Relaxed structures from a DFT study of these cases:
- Hf in place of one Pt atom 1.0 Å below the Si-terminated PtSi(011) surface; axes b < a < c
- Hf in place of one Pt atom 4.0 Å below the Si-terminated PtSi(011) surface; axes b < a < c

They can include metastable forms, forms that only their symmetry keeps from distorting, and reference structures, such as a clean host or a free molecule. Many lattices were held, and may come from another functional. Learned potentials proposed many of the starting structures, and made any amorphous part.

A slab (1 Hf, 31 Pt and 32 Si atoms), relaxed in rev-vdW-DF2 with the first 20 atoms held:
64
Lattice="8.9815 0 0 -1.863 8.7861 0 0 0 24.9" pbc="T T F"
Si 0.197 2.176 5.5
Si 5.962 3.749 5.5
Si 3.756 6.569 5.5
Si 0.54 8.143 5.5
Pt 2.426 1.629 6.359
Pt 6.959 1.682 6.359
Pt 5.985 6.022 6.359
Pt 1.537 6.075 6.359
Pt -0.69 4.241 6.709
Pt 3.758 4.189 6.709
Pt -1.664 8.582 6.709
Pt 2.869 8.634 6.709
Si 4.755 2.121 7.567
Si 1.539 3.695 7.567
Si -0.667 6.514 7.567
Si 5.098 8.088 7.567
Si 1.659 0.991 8.597
Si 7.425 2.565 8.597
Si 5.218 5.384 8.597
Si 2.002 6.958 8.597
Pt 3.859 0.464 9.514
Pt 8.39 0.518 9.501
Pt 2.984 4.912 9.533
Pt 7.413 4.869 9.511
Pt 5.2 3.035 9.813
Pt 0.728 3.073 9.775
Pt -0.24 7.432 9.786
Pt 4.289 7.472 9.812
Si 2.971 2.555 10.645
Si 0.759 5.358 10.626
Si 6.175 0.955 10.677
Si 6.526 6.958 10.667
Si -0.162 1.4 11.731
Si 6.589 4.246 11.718
Si 1.199 8.627 11.729
Si 3.443 5.835 11.756
Pt -0.152 3.715 12.495
Pt 4.415 3.751 12.635
Pt -1.02 8.132 12.579
Pt 3.416 8.132 12.63
Pt 2.134 1.908 12.818
Pt 1.22 6.28 12.817
Pt 6.66 1.851 12.897
Pt 5.719 6.344 12.873
Si 4.38 1.435 13.722
Si 2.105 4.164 13.689
Si -1.01 5.824 13.721
Si 5.721 8.575 13.962
Si 7.913 3.207 14.746
Si 1.06 0.183 14.937
Si 4.731 4.735 14.927
Si 2.515 7.506 14.921
Pt 1.105 2.565 15.602
Pt 5.671 2.551 15.584
Pt 0.289 6.852 15.608
Pt 4.754 7.118 15.734
Pt 3.319 0.828 15.763
Pt 2.499 5.125 15.808
Pt 6.959 5.195 15.808
Hf 7.946 0.97 16.389
Si 5.411 0.261 16.829
Si 3.451 3.073 16.756
Si 0.229 4.597 16.799
Si 7.116 7.416 16.765

A slab (1 Hf, 31 Pt and 32 Si atoms), relaxed in rev-vdW-DF2 with the first 20 atoms held:
64
Lattice="8.9815 0 0 -1.863 8.7861 0 0 0 24.9" pbc="T T F"
Si 0.197 2.176 5.5
Si 5.962 3.749 5.5
Si 3.756 6.569 5.5
Si 0.54 8.143 5.5
Pt 2.426 1.629 6.359
Pt 6.959 1.682 6.359
Pt 5.985 6.022 6.359
Pt 1.537 6.075 6.359
Pt -0.69 4.241 6.709
Pt 3.758 4.189 6.709
Pt -1.664 8.582 6.709
Pt 2.869 8.634 6.709
Si 4.755 2.121 7.567
Si 1.539 3.695 7.567
Si -0.667 6.514 7.567
Si 5.098 8.088 7.567
Si 1.659 0.991 8.597
Si 7.425 2.565 8.597
Si 5.218 5.384 8.597
Si 2.002 6.958 8.597
Pt 2.953 4.913 9.44
Pt 3.861 0.434 9.511
Pt 8.363 0.512 9.46
Pt 7.445 4.849 9.455
Pt 0.746 3.051 9.798
Pt 5.19 3.069 9.796
Pt -0.267 7.423 9.807
Pt 4.339 7.422 9.921
Si 6.147 0.962 10.613
Si 0.742 5.337 10.622
Si 2.988 2.555 10.654
Si 6.559 6.901 10.771
Si 3.309 5.85 11.648
Si -0.179 1.478 11.676
Si 6.644 4.419 11.749
Si 1.136 8.632 11.726
Pt -0.055 3.721 12.568
Pt -1.147 8.204 12.646
Pt 3.356 8.187 12.642
Pt 6.57 2.094 12.726
Pt 4.312 3.855 12.668
Pt 2.182 1.886 12.835
Pt 1.18 6.31 12.799
Hf 5.489 6.329 13.218
Si 7.498 0.094 13.64
Si -0.989 5.817 13.693
Si 4.423 1.494 13.753
Si 2.082 4.173 13.759
Si 1.182 0.257 14.949
Si 7.935 3.05 14.883
Si 2.589 7.471 14.935
Si 4.709 4.539 15.137
Pt 1.24 2.597 15.601
Pt 0.297 6.919 15.631
Pt 5.706 2.461 15.726
Pt 3.439 0.771 15.818
Pt 7.002 5.161 15.767
Pt 7.91 0.728 15.868
Pt 2.472 5.146 15.892
Pt 4.775 6.92 15.885
Si 5.645 0.221 16.841
Si 0.221 4.626 16.771
Si 7.076 7.433 16.769
Si 3.43 3.018 16.876
